Relaxed crystal structures

NbAl (Cmmm), relaxed in r2SCAN:
{"group": "Cmmm", "cell": {"a": 3.738, "b": 4.216, "c": 4.234}, "sites": [["Nb", "2a", 0, 0, 0], ["Al", "2c", 0.5, 0, 0.5]]}

AcAl2 (Fd-3m), relaxed in r2SCAN:
{"group": "Fd-3m", "origin": 2, "cell": {"a": 8.36}, "sites": [["Ac", "8a", 0.125, 0.125, 0.125], ["Al", "16d", 0.5, 0.5, 0.5]]}

LaRh2Al3 (P6/mmm), relaxed in r2SCAN:
{"group": "P6/mmm", "cell": {"a": 5.541, "c": 4.073}, "sites": [["La", "1a", 0, 0, 0], ["Rh", "2c", "1/3", "2/3", 0], ["Al", "3g", 0.5, 0, 0.5]]}

LaRh2Al3 (Cmcm), relaxed in r2SCAN:
{"group": "Cmcm", "cell": {"a": 10.121, "b": 7.82, "c": 5.586}, "sites": [["La", "4c", 0, 0.1503, 0.25], ["Rh", "8e", 0.2977, 0, 0], ["Al", "4c", 0, 0.5559, 0.25], ["Al", "8g", 0.1926, 0.7791, 0.25]]}

RhAl (P213), relaxed in r2SCAN:
{"group": "P2_13", "cell": {"a": 4.789}, "sites": [["Rh", "4a", 0.145, 0.145, 0.145], ["Al", "4a", 0.8434, 0.8434, 0.8434]]}

RhAl (Pnma), relaxed in r2SCAN:
{"group": "Pnma", "cell": {"a": 6.007, "b": 2.933, "c": 6.529}, "sites": [["Rh", "4c", 0.01, 0.25, 0.2003], ["Al", "4c", 0.1924, 0.25, 0.5491]]}
